Relaxed structures: P6422 TaSi2(0001) on Fm-3m RbH(100)

7 cells of TaSi2(0001) on 8 of RbH(100), with [1-100] along [011]; the film is strained by +2.1% and +1.0% in the plane and −0.4% along its normal. The learned potential PET-MAD placed the film on the substrate, for up to three pairs of terminations. DFT then relaxed up to 6 Å on each side of the interface, with the rest of the substrate held and the rest of the film rigid, and the same atoms of each slab alone.

The interface (56 H, 56 Rb, 84 Si and 42 Ta atoms), relaxed in r2SCAN+rVV10:
238
Lattice="-8.4297 0 0 -4.2148 -16.8593 0 0 0 46.08" pbc="T T F"
Rb -8.431 -12.646 7.039
Rb -4.216 -12.646 7.039
Rb -8.431 -8.431 7.039
Rb -4.216 -8.431 7.039
Rb -8.431 -4.216 7.039
Rb -4.216 -4.216 7.039
Rb -4.216 -0.001 7.039
Rb -0.001 -0.001 7.039
H -10.543 -14.756 7.113
H -6.328 -14.756 7.113
H -10.543 -10.541 7.113
H -6.328 -10.541 7.113
H -6.328 -6.326 7.113
H -2.113 -6.326 7.113
H -6.328 -2.111 7.113
H -2.113 -2.111 7.113
H -8.432 -16.858 10.004
H -4.217 -16.858 10.004
Rb -10.527 -14.744 10.019
Rb -6.313 -14.744 10.019
H -8.432 -12.643 10.004
H -4.217 -12.643 10.004
Rb -10.527 -10.529 10.019
Rb -6.313 -10.529 10.019
H -8.432 -8.428 10.004
H -4.217 -8.428 10.004
Rb -6.313 -6.314 10.019
Rb -2.098 -6.314 10.019
H -8.432 -4.213 10.004
H -4.217 -4.213 10.004
Rb -6.313 -2.099 10.019
Rb -2.098 -2.099 10.019
H -10.537 -14.752 12.999
H -6.322 -14.752 12.999
Rb -8.43 -12.645 12.999
Rb -4.215 -12.645 12.999
H -10.537 -10.537 12.999
H -6.322 -10.537 12.999
Rb -8.43 -8.43 12.999
Rb -4.215 -8.43 12.999
H -6.322 -6.322 12.999
H -2.107 -6.322 12.999
Rb -8.43 -4.215 12.999
Rb -4.215 -4.215 12.999
H -6.322 -2.107 12.999
H -2.107 -2.107 12.999
Rb -4.215 0 12.999
Rb 0 0 12.999
Rb -10.537 -14.752 15.979
Rb -6.322 -14.752 15.979
H -8.43 -12.645 15.979
H -4.215 -12.645 15.979
Rb -10.537 -10.537 15.979
Rb -6.322 -10.537 15.979
H -8.43 -8.43 15.979
H -4.215 -8.43 15.979
Rb -6.322 -6.322 15.979
Rb -2.107 -6.322 15.979
H -8.43 -4.215 15.979
H -4.215 -4.215 15.979
Rb -6.322 -2.107 15.979
Rb -2.107 -2.107 15.979
H -4.215 0 15.979
H 0 0 15.979
H -10.537 -14.752 18.959
H -6.322 -14.752 18.959
Rb -8.43 -12.645 18.959
Rb -4.215 -12.645 18.959
H -10.537 -10.537 18.959
H -6.322 -10.537 18.959
Rb -8.43 -8.43 18.959
Rb -4.215 -8.43 18.959
H -6.322 -6.322 18.959
H -2.107 -6.322 18.959
Rb -8.43 -4.215 18.959
Rb -4.215 -4.215 18.959
H -6.322 -2.107 18.959
H -2.107 -2.107 18.959
Rb -4.215 0 18.959
Rb 0 0 18.959
Rb -10.561 -10.436 21.846
Rb -6.335 -14.798 21.927
Rb -10.561 -14.64 21.948
Rb -6.343 -10.526 21.892
H -8.329 -8.418 21.913
H -4.364 -8.422 21.893
Rb -6.338 -6.29 21.905
Rb -2.135 -6.314 21.856
H -8.341 -4.18 21.928
H -4.353 -4.167 21.905
Rb -2.13 -2.167 21.893
Rb -6.345 -2.057 21.922
H -12.595 -16.764 22.013
H -8.52 -16.753 22.01
H -8.366 -12.688 22.004
H -4.314 -12.678 21.992
H -10.571 -10.379 24.454
H -2.207 -6.306 24.477
H -2.18 -2.14 24.543
Rb -8.469 -12.295 25.232
Rb -4.2 -12.124 25.212
Rb -8.693 -8.408 25.168
Rb -4.165 -8.204 25.161
Rb -8.73 -4.378 25.188
Rb -4.133 -4.189 25.201
Rb -4.145 -0.098 25.243
Rb -0.269 -0.153 25.256
H -6.431 -10.528 26.287
H -6.306 -6.008 26.301
H -6.417 -15.375 26.395
H -10.579 -13.295 26.424
H -6.378 -1.097 26.396
Si -3.664 -10.32 28.076
Ta -6.361 -10.588 28.219
Si -9.041 -6.045 28.208
Ta -6.429 -5.963 28.231
Si -3.078 -5.796 28.204
Si -12.064 -15.508 28.282
Si -9.45 -15.498 28.332
Ta -6.324 -15.461 28.303
Ta -10.606 -13.164 28.294
Si -4.836 -13.234 28.255
Si -7.402 -13.011 28.35
Si -9.307 -10.683 28.254
Si -7.899 -8.356 28.343
Si -5.337 -3.525 28.301
Si -7.861 -3.36 28.274
Ta -6.405 -1.085 28.302
Si -3.127 -1.077 28.265
Si -4.938 -8.191 28.355
Si -0.624 -1.063 28.356
Ta -2.132 -8.232 28.509
Ta -2.022 -3.415 28.477
Si -11.349 -11.878 30.441
Si -5.552 -11.861 30.42
Si -7.104 -4.674 30.448
Si -11.344 -16.709 30.483
Ta -8.436 -16.701 30.475
Si -5.546 -16.682 30.495
Si -9.768 -14.264 30.477
Si -7.141 -14.308 30.471
Ta -8.454 -11.887 30.509
Si -9.756 -9.496 30.512
Si -7.117 -9.504 30.466
Ta -4.237 -9.469 30.535
Si -5.567 -7.025 30.462
Si -2.936 -7.039 30.529
Ta -4.217 -4.651 30.473
Si -1.297 -4.687 30.515
Si -2.938 -2.255 30.5
Si -5.516 -2.225 30.458
Ta -4.232 -14.296 30.561
Ta -8.416 -7.071 30.567
Ta -8.42 -2.252 30.584
Si -4.897 -15.567 32.692
Ta -10.552 -15.488 32.674
Si -7.783 -15.434 32.665
Si -9.112 -13.141 32.68
Ta -6.335 -13.082 32.663
Si -3.559 -12.997 32.67
Ta -10.557 -10.68 32.687
Si -4.901 -10.748 32.676
Si -7.777 -10.613 32.674
Si -9.119 -8.343 32.691
Ta -6.34 -8.261 32.664
Si -3.564 -8.2 32.682
Si -4.895 -5.908 32.666
Ta -2.121 -5.862 32.7
Si -7.767 -5.778 32.69
Si -9.121 -3.531 32.69
Ta -6.344 -3.439 32.665
Si -3.567 -3.398 32.668
Si -4.894 -1.094 32.669
Si -7.775 -0.956 32.694
Ta -2.126 -1.042 32.681
Si -11.985 -15.54 34.854
Ta -6.34 -15.491 34.853
Si -9.12 -15.439 34.852
Ta -10.555 -13.083 34.853
Si -7.77 -13.132 34.854
Si -4.905 -13.031 34.852
Ta -6.34 -10.674 34.853
Si -3.556 -10.723 34.854
Si -9.12 -10.622 34.852
Si -7.77 -8.315 34.854
Ta -2.125 -8.266 34.853
Si -4.905 -8.214 34.852
Ta -6.34 -5.857 34.853
Si -3.555 -5.906 34.854
Si -9.12 -5.805 34.852
Si -7.77 -3.498 34.854
Si -4.905 -3.397 34.852
Ta -2.125 -3.449 34.853
Si -3.555 -1.089 34.854
Ta -6.34 -1.04 34.853
Si -0.69 -0.988 34.852
Si -11.327 -16.698 37.013
Ta -8.446 -16.697 37.014
Si -5.565 -16.692 37.008
Si -9.78 -14.284 37.008
Si -7.112 -14.29 37.013
Ta -4.231 -14.288 37.014
Si -11.327 -11.882 37.013
Ta -8.446 -11.88 37.014
Si -5.565 -11.876 37.008
Si -9.78 -9.467 37.008
Si -7.112 -9.473 37.013
Ta -4.231 -9.472 37.014
Ta -8.446 -7.063 37.014
Si -5.565 -7.059 37.008
Si -2.897 -7.065 37.013
Si -7.112 -4.656 37.013
Ta -4.231 -4.654 37.014
Si -1.35 -4.65 37.008
Ta -8.446 -2.246 37.014
Si -5.565 -2.242 37.008
Si -2.897 -2.248 37.013
Ta -10.548 -15.489 39.085
Ta -6.333 -13.081 39.085
Ta -10.548 -10.672 39.085
Ta -6.333 -8.264 39.085
Ta -2.119 -5.855 39.085
Ta -6.333 -3.447 39.085
Ta -2.119 -1.038 39.085
Si -7.686 -15.455 39.198
Si -4.982 -15.527 39.199
Si -9.197 -13.119 39.199
Si -3.471 -13.046 39.198
Si -4.982 -10.71 39.199
Si -7.686 -10.638 39.198
Si -9.197 -8.302 39.199
Si -3.471 -8.229 39.198
Si -4.982 -5.893 39.199
Si -7.686 -5.821 39.198
Si -9.197 -3.485 39.199
Si -3.471 -3.412 39.198
Si -4.982 -1.076 39.199
Si -7.686 -1.004 39.198

The strained slab of P6422 TaSi2(0001) alone (84 Si and 42 Ta atoms), relaxed in r2SCAN+rVV10:
126
Lattice="-8.4297 0 0 -4.2148 -16.8593 0 0 0 24" pbc="T T F"
Si -3.891 -14.708 5.88
Si -0.431 -1.691 5.918
Si -9.003 -10.71 6.411
Si -3.547 -10.516 6.444
Si -9.196 -5.872 6.449
Si -7.804 -3.701 6.444
Si -7.754 -12.93 6.461
Si -4.896 -12.704 6.455
Si -5.212 -8.261 6.533
Si -7.819 -8.18 6.472
Si -3.506 -5.785 6.491
Si -5.016 -3.512 6.471
Ta -6.248 -15.186 6.614
Ta -2.14 -8.202 6.627
Ta -6.493 -1.226 6.62
Si -10.077 -15.576 6.675
Ta -10.514 -12.938 6.67
Ta -6.36 -10.581 6.694
Ta -6.366 -5.874 6.691
Ta -2.214 -3.462 6.674
Si -2.72 -0.816 6.658
Ta -4.269 -14.231 8.644
Ta -8.458 -2.203 8.649
Si -11.366 -16.662 8.682
Ta -8.48 -16.639 8.713
Si -5.588 -16.623 8.671
Si -9.782 -14.226 8.748
Si -7.199 -14.2 8.711
Si -2.966 -11.78 8.714
Si -9.794 -9.415 8.702
Si -7.178 -9.395 8.749
Si -2.957 -7.015 8.708
Si -7.166 -4.635 8.746
Si -1.346 -4.628 8.721
Si -5.531 -2.226 8.704
Si -2.96 -2.188 8.739
Ta -8.502 -11.813 8.768
Si -5.572 -11.8 8.751
Ta -4.27 -9.407 8.752
Ta -8.491 -7.013 8.753
Si -5.561 -7.017 8.764
Ta -4.242 -4.614 8.76
Ta -10.586 -15.45 10.909
Si -4.921 -15.487 10.87
Si -7.803 -15.384 10.885
Si -9.147 -13.096 10.924
Ta -6.372 -13.022 10.911
Si -3.599 -12.985 10.884
Si -4.924 -10.684 10.918
Ta -10.58 -10.63 10.918
Si -7.803 -10.558 10.918
Si -9.155 -8.286 10.905
Ta -6.37 -8.215 10.933
Si -3.582 -8.148 10.909
Si -4.933 -5.863 10.922
Ta -2.158 -5.797 10.917
Si -7.814 -5.743 10.916
Si -9.137 -3.44 10.886
Ta -6.364 -3.407 10.909
Si -3.59 -3.329 10.919
Si -4.933 -1.038 10.885
Ta -2.147 -0.974 10.905
Si -7.815 -0.939 10.873
Si -12.015 -15.487 13.082
Si -9.15 -15.386 13.08
Ta -6.37 -15.438 13.081
Si -7.8 -13.079 13.082
Ta -10.584 -13.03 13.081
Si -4.935 -12.978 13.08
Si -3.585 -10.67 13.082
Si -9.15 -10.569 13.08
Ta -6.37 -10.621 13.081
Si -7.8 -8.262 13.082
Si -4.935 -8.161 13.08
Ta -2.155 -8.213 13.081
Si -3.585 -5.853 13.082
Si -9.15 -5.752 13.08
Ta -6.37 -5.804 13.081
Si -7.8 -3.445 13.082
Ta -2.155 -3.396 13.081
Si -4.935 -3.344 13.08
Ta -6.37 -0.987 13.081
Si -3.585 -1.036 13.082
Si -0.72 -0.935 13.08
Si -11.357 -16.646 15.241
Ta -8.476 -16.644 15.242
Si -5.595 -16.64 15.236
Si -9.81 -14.231 15.236
Si -7.142 -14.237 15.241
Ta -4.261 -14.236 15.242
Si -11.357 -11.829 15.241
Ta -8.476 -11.827 15.242
Si -5.595 -11.823 15.236
Si -9.81 -9.414 15.236
Si -7.142 -9.42 15.241
Ta -4.261 -9.419 15.242
Ta -8.476 -7.01 15.242
Si -5.595 -7.006 15.236
Si -2.927 -7.012 15.241
Si -7.142 -4.603 15.241
Ta -4.261 -4.602 15.242
Si -1.38 -4.597 15.236
Ta -8.476 -2.193 15.242
Si -5.595 -2.189 15.236
Si -2.927 -2.195 15.241
Ta -10.578 -15.436 17.313
Ta -6.363 -13.028 17.313
Ta -10.578 -10.619 17.313
Ta -6.363 -8.211 17.313
Ta -2.148 -5.802 17.313
Ta -6.363 -3.394 17.313
Ta -2.148 -0.985 17.313
Si -5.012 -15.474 17.427
Si -7.715 -15.402 17.426
Si -9.227 -13.066 17.427
Si -3.501 -12.993 17.426
Si -5.012 -10.657 17.427
Si -7.715 -10.585 17.426
Si -9.227 -8.249 17.427
Si -3.501 -8.177 17.426
Si -7.715 -5.768 17.426
Si -5.012 -5.84 17.427
Si -9.227 -3.432 17.427
Si -3.501 -3.36 17.426
Si -7.715 -0.951 17.426
Si -5.012 -1.023 17.427
